Relaxed crystal structures

BeMn3O4 (I-42m), relaxed in HSE06:
{"group": "I-42m", "cell": {"a": 4.476, "c": 8.9}, "sites": [["Be", "2a", 0, 0, 0], ["Mn", "2b", 0, 0, 0.5], ["Mn", "4d", 0, 0.5, 0.25], ["O", "8i", 0.2138, 0.2138, 0.1094]]}

LiMnFeO3 (Cm), relaxed in r2SCAN+U:
{"group": "Cm", "cell": {"a": 10.631, "b": 3.234, "c": 4.51, "beta": 115.26}, "sites": [["Li", "2a", 0, 0, 0], ["Fe", "2a", 0.337, 0, 0.3477], ["Mn", "2a", 0.6624, 0, 0.6717], ["O", "2a", 0.4923, 0, 0.7443], ["O", "2a", 0.8345, 0, 0.1064], ["O", "2a", 0.1744, 0, 0.4139]]}

LiMn2FeO4 (Ama2), relaxed in r2SCAN+U:
{"group": "Ama2", "cell": {"a": 6.44, "b": 6.469, "c": 9.269}, "sites": [["Li", "4b", 0.25, 0.2423, 0], ["Mn", "4a", 0, 0, 0.2498], ["Mn", "4b", 0.25, 0.2548, 0.5016], ["Fe", "4a", 0, 0, 0.753], ["O", "4b", 0.25, 0.0078, 0.1227], ["O", "4b", 0.25, 0.498, 0.1375], ["O", "8c", 0.0044, 0.2372, 0.8698]]}

LiMnFeO3 (Cm), relaxed in r2SCAN+U:
{"group": "Cm", "cell": {"a": 16.753, "b": 3.25, "c": 5.187, "beta": 90.06}, "sites": [["Li", "2a", 0, 0, 0], ["Mn", "2a", 0.6613, 0, -0.0114], ["Fe", "2a", 0.3291, 0, -0.0108], ["Fe", "2a", 0.5562, 0, 0.4884], ["Li", "2a", 0.2174, 0, 0.4946], ["Mn", "2a", 0.8883, 0, 0.4916], ["O", "2a", 0.5508, 0, 0.1302], ["O", "2a", 0.2253, 0, 0.1088], ["O", "2a", 0.8822, 0, 0.1021], ["O", "2a", 0.0027, 0, 0.6098], ["O", "2a", 0.6606, 0, 0.6036], ["O", "2a", 0.3305, 0, 0.6283]]}

ZnCo2MnO4 (I-42m), relaxed in r2SCAN+U:
{"group": "I-42m", "cell": {"a": 4.627, "c": 9.101}, "sites": [["Zn", "2a", 0, 0, 0], ["Mn", "2b", 0, 0, 0.5], ["Co", "4d", 0, 0.5, 0.25], ["O", "8i", 0.2437, 0.2437, 0.1264]]}

MnFe2O4 (R-3), relaxed in r2SCAN:
{"group": "R-3", "cell": {"a": 14.447, "c": 9.659}, "sites": [["Mn", "18f", 0.1903, 0.9771, 0.7508], ["Fe", "18f", 0.1929, 0.9807, 0.4171], ["Fe", "18f", 0.1943, 0.9803, 0.0849], ["O", "18f", 0.2064, 0.1241, 0.7508], ["O", "18f", 0.3394, 0.0031, 0.7514], ["O", "18f", 0.1174, 0.9027, 0.927], ["O", "18f", 0.1189, 0.9087, 0.5736]]}
